Relaxed surfaces of Dy11Y5O24 (P1)

Miller indices refer to the conventional cell with roughly a = 9.2 Å, b = 9.2 Å, c = 9.2 Å, alpha = 109.5°, beta = 109.5°, gamma = 109.5°. A slab's termination, or an adsorbate's site, needn't be the most stable one. Unless it was free, the lattice is the bulk crystal's, which may come from another functional.

A (1-31) slab (44 Dy, 96 O and 20 Y atoms), relaxed in r2SCAN with the first 74 atoms held:
160
Lattice="14.991 0 0 -7.4937 12.9865 0 0 0 26.6297" pbc="T T F"
O 7.264 4.097 10.981
O -0.082 4.651 10.981
O 4.067 10.738 10.982
O 5.787 1.356 11.11
O -1.718 7.299 11.109
O 7.18 10.828 11.109
O 9.293 1.306 11.249
O 11.476 4.286 11.248
O 12.963 0.9 11.251
Y -1.629 3.107 11.584
Dy 1.876 3.531 11.583
Dy 9.37 3.528 11.584
Y 7.255 6.354 11.585
Y 2.118 9.601 11.585
Dy 3.507 12.846 11.584
Dy 0 0 11.783
Dy 7.497 0.002 11.784
Y -3.746 6.495 11.782
Dy 3.75 6.493 11.784
Y 3.992 0.14 11.981
Dy 5.379 3.389 11.982
Dy 0.246 6.635 11.982
Dy -1.872 9.458 11.983
Dy 5.624 9.459 11.982
Dy 9.128 9.881 11.982
O -3.978 8.703 12.318
O -1.789 11.679 12.317
O -5.465 12.083 12.318
O 0.321 2.159 12.452
O 9.216 5.689 12.454
O 1.714 11.633 12.456
O 3.43 2.253 12.583
O 7.583 8.342 12.583
O 0.234 8.89 12.584
O 2.039 5.408 12.836
O 5.543 5.555 12.839
O 3.667 8.517 12.838
O 11.33 0.14 13.791
O 9.45 3.103 13.791
O 12.955 3.251 13.792
O 7.412 0.322 14.041
O -3.429 6.408 14.043
O 7.265 12.754 14.042
O 5.777 2.969 14.169
O -0.316 6.499 14.17
O 5.788 10.013 14.17
O -2.027 9.557 14.311
O -5.697 9.963 14.31
O -3.514 12.943 14.308
Y -0.242 2.024 14.645
Y 9.613 5.271 14.646
Dy -3.99 8.517 14.645
Y -1.628 11.764 14.645
Dy -5.62 12.185 14.645
Dy 1.877 12.188 14.644
Y 3.748 2.165 14.843
Dy 11.245 2.164 14.845
Dy 0.001 8.657 14.844
Dy 7.498 8.659 14.844
Dy 7.741 2.305 15.043
Dy -1.872 5.13 15.043
Dy 5.623 5.128 15.044
Dy 1.632 5.552 15.043
Y 3.992 8.797 15.042
Dy 5.38 12.046 15.043
O 3.517 4.373 15.378
O 5.706 7.349 15.377
O 2.029 7.753 15.379
O 1.719 1.359 15.514
O 9.208 7.304 15.517
O 0.322 10.816 15.512
O 0.087 4.013 15.644
O 7.729 4.56 15.645
O 3.431 10.909 15.644
O -3.76 8.732 7.76
O -5.55 11.887 7.769
O -1.919 11.855 7.766
O 3.976 2.128 8.067
O -0.143 8.48 8.067
O 7.413 8.878 8.062
O 7.249 2.193 8.235
O 5.475 5.278 8.204
O -1.727 5.615 8.234
O 1.835 5.605 8.203
O 3.939 8.595 8.195
O 5.723 11.674 8.231
Dy -3.742 10.824 8.518
Y 2.217 0.878 8.647
Dy 3.546 4.199 8.566
Y 5.843 7.465 8.558
Dy 1.866 7.817 8.565
Dy 9.38 7.981 8.643
Y -0.344 10.629 8.647
Dy 5.62 0.804 8.82
Dy 7.371 4.284 8.809
Dy 0.026 4.465 8.809
Dy -2.113 7.723 8.82
Y 3.857 10.733 8.799
Dy 7.741 10.961 8.821
Dy 13.131 0.727 9.043
Dy 9.057 1.249 9.043
Y 11.546 4.526 9.033
O 10.956 0.063 9.197
O 13.211 2.964 9.189
O 9.573 3.469 9.197
O 1.656 2.996 9.414
O 7.828 6.43 9.409
O 1.772 10.056 9.407
O 0.222 0.291 9.576
O 10.88 6.547 9.576
O 0.145 12.649 9.577
O -5.452 9.765 9.805
O -1.983 9.871 9.806
O -3.8 12.826 9.806
O 3.833 4.474 10.73
O 1.959 7.431 10.73
O 5.455 7.576 10.733
O 9.538 1.082 15.898
O 13.034 1.227 15.9
O 11.162 4.182 15.896
O -3.682 8.816 16.823
O -5.512 11.769 16.824
O -2.039 11.879 16.823
O 4.114 2.115 17.048
O -0.221 8.367 17.052
O 7.359 9.001 17.052
O 7.171 2.228 17.212
O -1.652 5.665 17.214
O 5.729 11.591 17.216
O 5.424 5.189 17.438
O 1.784 5.691 17.429
O 4.042 8.59 17.432
Dy 3.45 4.138 17.584
Y 5.944 7.41 17.592
Dy 1.863 7.928 17.584
Y 2.114 0.94 17.817
Dy -0.023 4.195 17.817
Dy 7.624 4.374 17.818
Dy 9.376 7.856 17.807
Y -0.238 10.685 17.815
Y 3.647 10.911 17.826
Dy 5.616 0.681 17.981
Dy -2.215 7.784 17.982
Dy 7.849 11.016 17.981
Dy 13.128 0.84 18.063
Dy 9.156 1.196 18.062
Y 11.449 4.464 18.069
Dy -3.745 10.822 18.116
O 11.055 0.061 18.43
O 1.728 3.043 18.393
O 13.16 3.053 18.423
O 9.518 3.381 18.427
O 7.746 6.468 18.391
O 1.779 9.97 18.393
O 0.145 0.179 18.564
O 11.015 6.531 18.564
O 0.088 12.772 18.563
O -5.565 9.788 18.866
O -1.94 9.762 18.869
O -3.727 12.914 18.869

A (11-3) slab (44 Dy, 96 O and 20 Y atoms), relaxed in r2SCAN with the first 74 atoms held:
160
Lattice="14.991 0 0 7.4936 12.9863 0 0 0 26.6334" pbc="T T F"
O 14.674 0.085 10.986
O 3.834 6.176 10.985
O 11.475 6.725 10.986
O 5.467 3.528 11.116
O 12.953 9.468 11.114
O 19.054 12.981 11.114
O 7.263 6.537 11.253
O 9.448 9.517 11.253
O 5.775 9.918 11.253
Dy 1.631 1.224 11.587
Y 11.486 4.469 11.589
Dy 9.369 7.295 11.588
Dy 16.865 7.293 11.586
Dy 5.377 7.717 11.587
Dy 7.739 10.963 11.587
Dy 7.495 4.33 11.787
Dy 14.991 4.329 11.785
Dy 11.243 10.824 11.787
Y 18.737 10.821 11.786
Y 9.612 0.943 11.984
Dy 5.622 1.366 11.987
Dy 13.118 1.365 11.985
Dy 3.504 4.189 11.986
Y 13.36 7.435 11.985
Y 14.748 10.682 11.985
O 7.728 2.122 12.322
O 16.708 11.724 12.322
O 13.036 12.131 12.32
O 9.523 5.135 12.461
O 18.419 8.662 12.457
O 9.532 12.178 12.459
O 3.516 1.933 12.587
O 11.161 2.485 12.588
O 15.31 8.569 12.589
O 15.077 2.304 12.838
O 13.2 5.269 12.842
O 16.702 5.416 12.838
O 5.786 7.572 13.794
O 9.291 7.721 13.795
O 7.41 10.681 13.791
O 7.177 4.414 14.047
O 11.328 10.506 14.046
O 18.969 11.054 14.047
O 12.954 0.812 14.174
O 4.064 4.325 14.175
O 12.961 7.857 14.177
O 9.449 0.861 14.314
O 5.776 1.262 14.313
O 14.757 10.866 14.314
Dy 7.74 2.306 14.648
Dy 9.125 5.553 14.648
Y 18.981 8.799 14.65
Dy 9.368 11.622 14.647
Dy 16.863 11.624 14.649
Dy 12.872 12.046 14.648
Y 3.747 2.165 14.847
Dy 11.244 2.167 14.847
Dy 7.495 8.659 14.846
Dy 14.989 8.659 14.848
Y 14.749 2.025 15.045
Y 17.107 5.273 15.045
Dy 5.622 5.694 15.046
Dy 13.117 5.695 15.047
Dy 10.999 8.518 15.046
Y 20.855 11.765 15.046
O 16.709 3.067 15.383
O 13.037 3.474 15.38
O 15.223 6.452 15.382
O 3.429 0.006 15.518
O 9.533 3.521 15.52
O 17.018 9.465 15.522
O 11.011 6.263 15.648
O 18.655 6.815 15.649
O 7.814 12.899 15.65
O 7.518 2.09 7.758
O 16.798 11.925 7.767
O 13.17 11.952 7.77
O 11.332 1.945 8.069
O 3.895 2.34 8.069
O 14.761 8.692 8.067
O 14.806 2.224 8.208
O 5.477 5.206 8.238
O 16.908 5.216 8.206
O 13.264 5.543 8.198
O 11.49 8.626 8.237
O 20.512 12.132 8.239
Dy 7.498 0 8.517
Dy 9.367 2.843 8.646
Dy 1.887 3.004 8.57
Dy 12.905 3.357 8.568
Dy 15.196 6.622 8.566
Dy 16.522 9.945 8.648
Y 4.1 0.192 8.652
Dy 14.889 0.087 8.814
Y 5.867 3.1 8.816
Dy 3.724 6.36 8.813
Y 11.372 6.536 8.803
Dy 13.122 10.017 8.824
Dy 18.497 12.848 8.823
Y 7.194 6.297 9.038
Y 9.687 9.572 9.038
Dy 20.598 10.093 9.046
O 9.164 7.354 9.193
O 5.529 7.857 9.194
O 7.788 10.758 9.2
O 1.985 0.767 9.419
O 10.92 4.393 9.412
O 17.083 7.825 9.417
O 7.866 4.276 9.579
O 18.515 10.53 9.582
O 11.104 11.16 9.576
O 5.741 0.952 9.808
O 9.205 1.058 9.807
O 15.054 10.976 9.808
O 13.286 3.246 10.733
O 16.783 3.392 10.734
O 14.908 6.346 10.729
O 7.578 6.639 15.896
O 5.706 9.597 15.904
O 9.201 9.742 15.897
O 7.441 2.002 16.825
O 13.286 11.93 16.826
O 16.761 12.041 16.826
O 11.383 1.827 17.053
O 3.97 2.457 17.054
O 14.625 8.708 17.053
O 5.4 5.16 17.22
O 11.567 8.592 17.222
O 20.503 12.223 17.219
O 14.701 2.227 17.434
O 16.956 5.133 17.434
O 13.316 5.63 17.434
Dy 1.888 2.894 17.589
Dy 12.802 3.414 17.587
Dy 15.29 6.686 17.589
Y 3.99 0.139 17.819
Dy 9.366 2.967 17.809
Y 11.113 6.448 17.83
Dy 18.762 6.631 17.821
Dy 16.627 9.884 17.812
Dy 7.598 12.9 17.822
Y 5.964 3.042 17.982
Dy 13.126 10.143 17.984
Dy 18.388 12.794 17.987
Dy 7.499 0.004 18.115
Y 7.29 6.361 18.071
Y 9.587 9.631 18.072
Dy 20.602 9.985 18.067
O 1.977 0.856 18.398
O 10.993 4.361 18.396
O 9.218 7.443 18.435
O 5.58 7.773 18.426
O 17.011 7.781 18.397
O 7.685 10.763 18.431
O 7.724 4.292 18.564
O 18.593 10.643 18.567
O 11.16 11.04 18.569
O 9.318 1.036 18.87
O 5.694 1.066 18.867
O 14.977 10.894 18.867

A (111) slab (44 Dy, 96 O and 20 Y atoms), relaxed in r2SCAN with the first 74 atoms held:
160
Lattice="14.9926 0 0 7.4961 12.9849 0 0 0 26.6334" pbc="T T F"
O 18.509 6.256 10.985
O 11.159 6.805 10.986
O 15.311 12.896 10.986
O 10.928 0.002 11.114
O 2.037 3.513 11.113
O 9.526 9.453 11.116
O 9.217 3.062 11.253
O 5.544 3.464 11.251
O 7.729 6.444 11.253
Dy 7.253 2.019 11.587
Dy 9.615 5.264 11.587
Dy 5.623 5.687 11.588
Dy 13.119 5.688 11.586
Y 18.498 8.511 11.588
Dy 13.363 11.757 11.587
Y 3.748 2.158 11.787
Dy 11.246 2.16 11.786
Dy 7.498 8.651 11.787
Dy 14.993 8.651 11.785
Y 15.235 2.299 11.984
Y 16.624 5.546 11.985
Dy 11.489 8.792 11.986
Dy 9.371 11.615 11.987
Dy 16.867 11.616 11.984
Y 20.373 12.038 11.984
O 1.954 0.851 12.321
O 13.274 1.259 12.321
O 7.265 10.859 12.321
O 5.46 0.805 12.46
O 11.565 4.318 12.457
O 5.469 7.846 12.461
O 14.674 4.412 12.59
O 18.824 10.496 12.587
O 11.478 11.048 12.588
O 13.282 7.566 12.838
O 16.785 7.712 12.842
O 14.908 10.677 12.837
O 7.581 2.3 13.791
O 5.7 5.26 13.794
O 9.207 5.408 13.794
O 11.013 1.926 14.046
O 3.663 2.475 14.047
O 7.815 8.566 14.046
O 17.023 5.124 14.177
O 10.927 8.657 14.174
O 17.029 12.168 14.173
O 15.226 2.115 14.314
O 9.217 11.718 14.314
O 20.537 12.119 14.312
Dy 2.119 0.935 14.648
Dy 5.623 1.358 14.647
Dy 13.12 1.357 14.648
Y 11.002 4.182 14.649
Dy 5.867 7.427 14.648
Dy 7.253 10.674 14.648
Dy 7.497 4.322 14.846
Dy 14.994 4.322 14.848
Dy 11.246 10.816 14.847
Y 18.741 10.813 14.847
Y 9.128 1.216 15.046
Dy 3.993 4.463 15.047
Dy 9.37 7.287 15.045
Dy 16.868 7.285 15.047
Y 12.877 7.708 15.045
Y 15.235 10.955 15.045
O 14.761 6.529 15.382
O 16.947 9.506 15.381
O 13.274 9.914 15.381
O 12.965 3.516 15.521
O 5.46 9.46 15.52
O 11.565 12.973 15.518
O 11.328 6.167 15.647
O 3.982 6.719 15.648
O 7.177 0.083 15.65
O 1.822 1.029 7.77
O 13.186 1.057 7.766
O 7.478 10.891 7.758
O 15.223 4.288 8.067
O 11.1 10.64 8.069
O 18.655 11.035 8.068
O 9.472 0.85 8.238
O 3.502 4.351 8.238
O 16.722 7.438 8.204
O 9.521 7.772 8.236
O 13.078 7.764 8.199
O 15.181 10.756 8.208
Dy 7.496 12.981 8.517
Dy 13.462 3.036 8.647
Dy 14.79 6.358 8.566
Dy 17.082 9.623 8.568
Dy 13.109 9.976 8.569
Dy 20.621 10.138 8.646
Y 10.895 12.787 8.651
Dy 11.487 0.133 8.822
Dy 1.87 2.964 8.823
Dy 18.616 6.445 8.812
Y 11.271 6.623 8.804
Y 9.128 9.88 8.816
Dy 15.097 12.894 8.813
Dy 9.385 2.888 9.047
Y 5.305 3.408 9.037
Y 7.8 6.683 9.038
O 7.204 2.223 9.199
O 9.46 5.123 9.193
O 5.826 5.63 9.194
O 12.9 5.16 9.413
O 19.069 8.59 9.417
O 13.01 12.213 9.418
O 3.888 1.82 9.578
O 11.469 2.453 9.581
O 7.13 8.705 9.578
O 14.929 2.005 9.807
O 20.782 11.923 9.807
O 9.254 12.028 9.808
O 15.078 6.635 10.729
O 13.202 9.589 10.733
O 16.699 9.734 10.733
O 5.79 3.239 15.897
O 9.284 3.384 15.904
O 7.413 6.343 15.895
O 13.221 0.941 16.825
O 1.704 1.05 16.826
O 7.552 10.978 16.824
O 15.355 4.273 17.054
O 11.021 10.522 17.054
O 18.601 11.153 17.051
O 9.478 0.758 17.219
O 3.419 4.386 17.217
O 9.592 7.817 17.222
O 16.668 7.348 17.433
O 13.029 7.849 17.434
O 15.282 10.754 17.434
Dy 14.693 6.295 17.588
Dy 17.182 9.567 17.588
Dy 13.105 10.086 17.588
Dy 7.392 0.081 17.822
Dy 13.355 3.097 17.81
Y 11.22 6.348 17.83
Dy 3.876 6.533 17.82
Dy 20.618 10.013 17.809
Y 11.002 12.84 17.818
Dy 11.594 0.187 17.986
Dy 1.863 2.838 17.984
Y 9.028 9.937 17.982
Dy 9.378 2.996 18.067
Y 5.402 3.35 18.071
Y 7.7 6.619 18.07
Dy 7.493 12.976 18.114
O 7.304 2.218 18.431
O 9.41 5.208 18.432
O 12.967 5.202 18.398
O 5.771 5.538 18.427
O 18.99 8.624 18.395
O 13.015 12.124 18.398
O 3.829 1.941 18.569
O 11.388 2.338 18.566
O 7.267 8.688 18.563
O 15.003 2.086 18.866
O 9.298 11.914 18.867
O 20.666 11.945 18.869

A (-311) slab (44 Dy, 96 O and 20 Y atoms), relaxed in r2SCAN with the first 74 atoms held:
160
Lattice="14.9926 0 0 7.4961 12.987 0 0 0 26.6274" pbc="T T F"
O 15.078 0.316 10.985
O 10.924 6.406 10.984
O 15.224 12.756 10.984
O 1.719 2.969 11.115
O 7.815 6.5 11.117
O 16.703 10.012 11.113
O 9.524 9.563 11.25
O 13.2 9.967 11.252
O 11.011 12.944 11.252
Dy 7.74 2.024 11.586
Dy 12.874 5.271 11.585
Y 11.487 8.518 11.587
Dy 9.126 11.764 11.586
Dy 13.117 12.188 11.585
Dy 20.615 12.186 11.586
Dy 3.747 2.164 11.786
Y 11.244 2.165 11.784
Dy 7.495 8.659 11.785
Dy 14.992 8.657 11.785
Y 14.75 2.305 11.983
Dy 9.37 5.128 11.985
Dy 16.866 5.13 11.984
Y 5.865 5.552 11.984
Dy 18.496 8.799 11.984
Y 17.108 12.044 11.983
O 3.98 4.372 12.319
O 16.789 7.353 12.319
O 5.466 7.759 12.317
O 5.775 1.361 12.459
O 13.282 7.303 12.458
O 7.178 10.817 12.459
O 7.411 4.008 12.587
O 14.76 4.562 12.587
O 19.058 10.908 12.587
O 12.956 1.078 12.837
O 9.449 1.225 12.837
O 11.33 4.19 12.837
O 11.161 8.797 13.791
O 13.039 11.762 13.79
O 9.532 11.908 13.793
O 3.428 2.076 14.044
O 7.727 8.426 14.045
O 15.077 8.973 14.045
O 15.312 2.17 14.177
O 9.207 5.682 14.173
O 16.711 11.626 14.175
O 17.02 5.233 14.31
O 5.704 5.637 14.312
O 18.507 8.614 14.312
Dy 5.377 0.941 14.646
Y 3.991 4.188 14.647
Dy 16.622 7.434 14.646
Dy 5.621 7.858 14.645
Dy 13.118 7.856 14.646
Dy 7.739 10.681 14.646
Dy 7.496 4.327 14.845
Dy 14.991 4.329 14.845
Y 11.244 10.822 14.844
Dy 18.739 10.821 14.846
Dy 1.874 0.798 15.045
Dy 9.369 0.8 15.044
Y 13.362 1.222 15.044
Dy 11 4.469 15.045
Y 9.612 7.715 15.043
Y 14.75 10.962 15.044
O 11.476 0.042 15.38
O 9.293 3.023 15.379
O 12.963 3.429 15.378
O 5.786 2.973 15.518
O 14.674 6.487 15.519
O 20.768 10.018 15.519
O 7.263 0.232 15.647
O 11.562 6.578 15.647
O 7.411 12.665 15.648
O 3.766 4.402 7.762
O 16.922 7.529 7.765
O 5.553 7.555 7.762
O 15.136 4.15 8.064
O 7.582 4.544 8.065
O 18.51 10.787 8.064
O 9.518 0.949 8.202
O 1.727 1.286 8.236
O 13.16 1.278 8.206
O 11.056 4.27 8.206
O 9.27 7.35 8.238
O 15.241 10.849 8.237
Y 3.749 6.495 8.513
Dy 9.157 3.135 8.568
Dy 13.128 3.491 8.567
Dy 5.617 3.648 8.648
Dy 15.343 6.3 8.647
Dy 20.272 9.535 8.647
Y 18.945 12.854 8.56
Dy 14.968 0.135 8.812
Y 2.113 3.389 8.813
Dy 11.142 6.407 8.813
Y 7.256 6.631 8.813
Dy 16.871 9.461 8.823
Dy 15.12 12.943 8.811
Dy 3.448 0.192 9.045
Dy 9.356 9.388 9.045
Y 13.439 9.906 9.037
O 11.537 8.723 9.198
O 9.278 11.625 9.2
O 12.919 12.128 9.192
O 7.171 2.101 9.418
O 13.227 5.726 9.418
O 20.834 11.653 9.416
O 4.115 2.213 9.58
O 14.853 8.316 9.577
O 7.272 8.952 9.578
O 5.458 5.435 9.806
O 16.971 5.544 9.805
O 18.804 8.505 9.806
O 11.161 0.146 10.734
O 13.035 3.103 10.73
O 9.536 3.248 10.733
O 12.95 9.739 15.894
O 9.453 9.883 15.897
O 11.328 12.843 15.897
O 3.692 4.485 16.822
O 5.513 7.446 16.822
O 17.031 7.553 16.823
O 15.214 4.036 17.051
O 7.638 4.665 17.052
O 18.374 10.769 17.054
O 1.655 1.331 17.214
O 9.261 7.258 17.218
O 15.322 10.885 17.219
O 9.572 0.86 17.43
O 13.211 1.364 17.439
O 10.954 4.268 17.43
Dy 9.057 3.08 17.585
Dy 13.132 3.601 17.586
Y 19.042 12.789 17.595
Dy 7.369 0.045 17.819
Dy 5.619 3.523 17.807
Dy 15.234 6.356 17.808
Dy 11.35 6.58 17.82
Dy 20.375 9.593 17.807
Dy 7.52 12.85 17.819
Y 2.215 3.449 17.981
Y 7.15 6.685 17.981
Dy 16.875 9.336 17.986
Dy 3.544 0.128 18.062
Y 3.751 6.491 18.11
Dy 9.361 9.497 18.063
Y 13.338 9.849 18.069
O 7.248 2.136 18.393
O 13.22 5.639 18.395
O 11.434 8.719 18.426
O 9.329 11.709 18.425
O 20.759 11.7 18.394
O 12.97 12.037 18.423
O 3.975 2.199 18.562
O 14.907 8.438 18.567
O 7.352 8.836 18.561
O 16.935 5.429 18.858
O 5.573 5.458 18.86
O 18.727 8.584 18.866

A (001) slab (22 Dy, 48 O and 10 Y atoms), relaxed in r2SCAN with the first 33 atoms held:
80
Lattice="9.1805 0 0 -3.0614 8.6564 0 0 0 29.0198" pbc="T T F"
Dy 0 0.001 11.735
O 6.921 0.319 11.65
Dy 3.058 4.329 11.734
O -0.804 8.337 11.82
Dy 5.919 2.306 11.978
O 5.318 4.562 11.966
O 2.385 6.488 12.052
Y 2.86 1.224 13.367
O 5.447 7.303 13.446
O 0.532 1.307 13.531
O -0.671 5.692 13.455
Y 0.196 3.529 13.61
Y 3.255 7.856 13.61
O 7.169 3.106 13.688
O 5.064 1.082 13.772
O 2.524 3.432 13.765
Y 6.316 5.272 13.852
O 2.256 6.579 15.168
Dy -2.865 8.518 15.241
O 2.523 0.047 15.253
O 5.062 4.191 15.401
Y 6.116 2.167 15.485
Dy -0.004 6.494 15.485
O 7.17 0.142 15.569
O 0.529 4.288 15.721
Dy 2.857 4.472 15.73
O -2.262 6.41 15.803
Dy 2.857 7.718 17.115
O 0.53 0.906 17.204
O 7.169 3.254 17.196
O 5.065 1.228 17.281
Dy 2.858 0.803 17.359
Dy 5.917 5.131 17.359
O 8.322 2.236 7.738
O 5.526 4.387 7.804
Dy 3.354 4.151 7.921
O 1.179 4.644 8.033
O -1.221 8.256 7.971
Dy 6.18 2.201 8.119
Y 0.023 6.53 8.151
O 6.663 0.039 8.317
Dy 8.944 0.227 8.297
O 3.843 2.172 8.384
Dy -0.124 3.417 9.456
O 3.618 5.224 9.733
O -1.008 5.558 9.745
O 1.043 7.577 9.691
Dy 2.84 0.801 9.777
Dy 5.942 5.157 9.845
O 0.657 1.357 9.983
O 6.826 3.004 10.025
O 5.573 7.36 9.977
Dy 3.284 7.471 10.086
O 3.723 2.157 11.406
O 0.803 4.095 11.478
Dy 0.215 6.346 11.527
O 2.515 3.017 17.43
O 3.729 5.673 17.524
O 0.657 7.275 17.544
Dy 0.216 3.102 17.566
O 6.766 6.538 18.938
O 3.884 8.465 18.947
Dy 6.316 2.059 18.987
O 0.812 4.627 19.173
Dy 0.004 0.028 19.273
O 5.338 4.026 19.307
Dy 3.11 4.311 19.326
O 2.28 0.25 19.46
O -0.672 2.188 19.588
Dy -0.186 6.627 19.577
Y 5.908 5.683 20.785
O 3.667 5.764 20.812
O 5.422 1.354 20.886
Y 0.211 3.565 20.941
O 2.29 2.885 20.987
Y 3.283 7.863 20.966
O 1.047 7.558 21.119
Y 3.386 0.973 21.16
O -1.163 5.19 21.185
O 5.526 7.833 21.223

A (11-3) slab (66 Dy, 144 O and 30 Y atoms), relaxed in r2SCAN with the first 80 atoms held:
240
Lattice="14.991 0 0 7.4936 12.9863 0 0 0 32.7547" pbc="T T F"
O 5.786 7.572 13.794
O 9.291 7.721 13.795
O 7.41 10.681 13.791
O 7.177 4.414 14.047
O 11.328 10.506 14.046
O 18.969 11.054 14.047
O 12.954 0.812 14.174
O 4.064 4.325 14.175
O 12.961 7.857 14.177
O 9.449 0.861 14.314
O 5.776 1.262 14.313
O 14.757 10.866 14.314
Dy 7.74 2.306 14.648
Dy 9.125 5.553 14.648
Y 18.981 8.799 14.65
Dy 9.368 11.622 14.647
Dy 16.863 11.624 14.649
Dy 12.872 12.046 14.648
Y 3.747 2.165 14.847
Dy 11.244 2.167 14.847
Dy 7.495 8.659 14.846
Dy 14.989 8.659 14.848
Y 14.749 2.025 15.045
Y 17.107 5.273 15.045
Dy 5.622 5.694 15.046
Dy 13.117 5.695 15.047
Dy 10.999 8.518 15.046
Y 20.855 11.765 15.046
O 16.709 3.067 15.383
O 13.037 3.474 15.38
O 15.223 6.452 15.382
O 3.429 0.006 15.518
O 9.533 3.521 15.52
O 17.018 9.465 15.522
O 11.011 6.263 15.648
O 18.655 6.815 15.649
O 7.814 12.899 15.65
O 7.58 6.633 15.899
O 5.703 9.598 15.903
O 9.205 9.745 15.899
O 7.411 2.024 16.852
O 13.28 11.902 16.855
O 16.786 12.05 16.855
O 11.329 1.849 17.106
O 3.979 2.398 17.108
O 14.672 8.744 17.108
O 5.458 5.141 17.235
O 11.559 8.654 17.235
O 20.456 12.187 17.238
O 14.758 2.21 17.375
O 16.944 5.19 17.374
O 13.271 5.591 17.374
Y 3.991 0.142 17.71
Dy 1.873 2.968 17.71
Dy 9.369 2.966 17.707
Dy 12.872 3.39 17.708
Dy 15.234 6.636 17.709
Dy 16.62 9.883 17.709
Dy 7.496 0.002 17.907
Dy 14.99 0.003 17.909
Y 11.242 6.494 17.908
Dy 18.738 6.497 17.908
Y 5.865 3.108 18.107
Y 7.252 6.355 18.106
Y 9.61 9.602 18.106
Dy 13.116 10.024 18.107
Dy 20.611 10.025 18.108
Dy 18.493 12.848 18.107
O 9.213 7.396 18.443
O 5.541 7.804 18.441
O 7.726 10.781 18.443
O 2.028 0.808 18.582
O 10.924 4.335 18.579
O 17.028 7.851 18.581
O 7.815 4.242 18.711
O 18.505 10.592 18.708
O 11.159 11.144 18.709
O 5.704 0.942 18.963
O 9.206 1.089 18.96
O 15.075 10.963 18.959
O 7.517 2.09 7.745
O 16.798 11.927 7.754
O 13.17 11.952 7.759
O 11.325 1.946 8.067
O 3.899 2.335 8.067
O 14.764 8.701 8.065
O 14.809 2.227 8.209
O 5.473 5.201 8.236
O 16.904 5.219 8.207
O 13.264 5.541 8.2
O 11.497 8.627 8.236
O 20.508 12.139 8.236
Dy 7.498 0.001 8.494
Y 4.096 0.189 8.646
Dy 9.364 2.847 8.641
Dy 1.887 3.007 8.568
Dy 12.906 3.358 8.566
Dy 15.194 6.623 8.564
Dy 16.527 9.947 8.643
Dy 14.89 0.083 8.817
Y 5.867 3.103 8.795
Dy 3.726 6.364 8.816
Y 11.367 6.538 8.807
Dy 13.119 10.018 8.807
Dy 18.499 12.848 8.805
Y 7.178 6.304 9.053
Y 9.688 9.556 9.054
Dy 20.611 10.104 9.058
O 9.16 7.334 9.179
O 5.514 7.871 9.178
O 7.808 10.765 9.183
O 1.992 0.759 9.414
O 10.909 4.394 9.406
O 17.087 7.837 9.412
O 7.856 4.261 9.586
O 18.507 10.546 9.589
O 11.12 11.16 9.585
O 5.748 0.948 9.808
O 9.196 1.055 9.809
O 15.055 10.986 9.809
O 13.269 3.242 10.727
O 16.797 3.381 10.728
O 14.91 6.364 10.722
O 14.658 0.071 10.98
O 3.854 6.17 10.979
O 11.468 6.747 10.985
O 5.471 3.528 11.127
O 12.952 9.472 11.122
O 19.053 12.979 11.123
O 7.218 6.547 11.246
O 9.46 9.474 11.246
O 5.807 9.953 11.238
Dy 1.643 1.218 11.578
Y 11.474 4.465 11.577
Dy 9.353 7.251 11.597
Dy 16.863 7.307 11.576
Dy 5.347 7.751 11.596
Dy 7.787 10.972 11.596
Dy 7.474 4.286 11.788
Dy 14.992 4.33 11.787
Dy 11.291 10.827 11.788
Y 18.708 10.862 11.788
Y 9.609 0.921 11.968
Dy 5.644 1.376 11.968
Dy 13.084 1.363 11.987
Dy 3.524 4.162 11.988
Y 13.372 7.465 11.987
Y 14.73 10.697 11.969
O 7.738 2.126 12.338
O 16.707 11.714 12.339
O 13.027 12.137 12.335
O 9.518 5.149 12.463
O 18.436 8.66 12.459
O 9.522 12.166 12.461
O 3.514 1.928 12.584
O 11.158 2.491 12.586
O 15.317 8.57 12.588
O 15.072 2.302 12.826
O 13.2 5.274 12.83
O 16.706 5.414 12.826
O 13.275 3.247 19.928
O 16.787 3.389 19.926
O 14.908 6.357 19.924
O 14.665 0.086 20.17
O 3.837 6.172 20.169
O 11.476 6.733 20.17
O 11.543 0 20.296
O 5.473 3.516 20.297
O 12.963 9.484 20.294
O 7.253 6.536 20.418
O 9.455 9.514 20.417
O 5.776 9.931 20.418
Dy 1.617 1.197 20.768
Y 11.466 4.499 20.769
Dy 9.347 7.288 20.787
Dy 16.897 7.296 20.767
Dy 5.378 7.742 20.786
Dy 7.756 10.951 20.787
Dy 14.992 4.331 20.967
Dy 7.515 4.378 20.968
Dy 11.191 10.822 20.968
Y 18.764 10.782 20.968
Y 9.644 0.911 21.158
Dy 5.634 1.414 21.16
Dy 13.12 1.354 21.179
Dy 3.513 4.197 21.181
Y 13.346 7.443 21.179
Y 14.699 10.672 21.158
O 7.775 2.116 21.519
O 16.674 11.691 21.519
O 13.019 12.177 21.516
O 9.52 5.139 21.635
O 18.42 8.667 21.628
O 9.532 12.177 21.633
O 3.521 1.914 21.768
O 11.139 2.494 21.777
O 15.326 8.585 21.778
O 15.071 2.295 22.024
O 13.189 5.281 22.032
O 16.712 5.419 22.025
O 5.798 7.606 22.946
O 9.257 7.719 22.946
O 7.437 10.652 22.946
O 7.138 4.395 23.168
O 11.363 10.486 23.168
O 18.966 11.1 23.168
O 12.892 0.824 23.345
O 4.082 4.265 23.349
O 13 7.903 23.346
O 9.476 0.791 23.576
O 5.824 1.324 23.573
O 14.678 10.879 23.575
Dy 7.809 2.353 23.699
Dy 16.862 11.543 23.699
Dy 12.797 12.088 23.696
Y 3.621 2.118 23.947
Dy 11.262 2.301 23.941
Dy 15.091 8.577 23.942
Dy 9.365 11.626 23.95
Dy 9.129 5.555 23.952
Y 18.977 8.8 23.959
Dy 5.633 5.811 24.111
Dy 10.893 8.471 24.115
Y 20.947 11.702 24.11
Y 14.786 2.034 24.195
Y 17.08 5.304 24.197
Dy 13.105 5.656 24.191
Dy 7.496 8.663 24.26
O 3.488 0.033 24.519
O 13.078 3.444 24.549
O 9.519 3.461 24.521
O 16.969 9.508 24.522
O 16.714 3.118 24.555
O 15.176 6.433 24.553
O 11.092 6.322 24.691
O 18.662 6.713 24.693
O 7.718 12.944 24.689
O 7.481 6.568 25.002
O 5.692 9.724 25.001
O 9.314 9.695 25.005
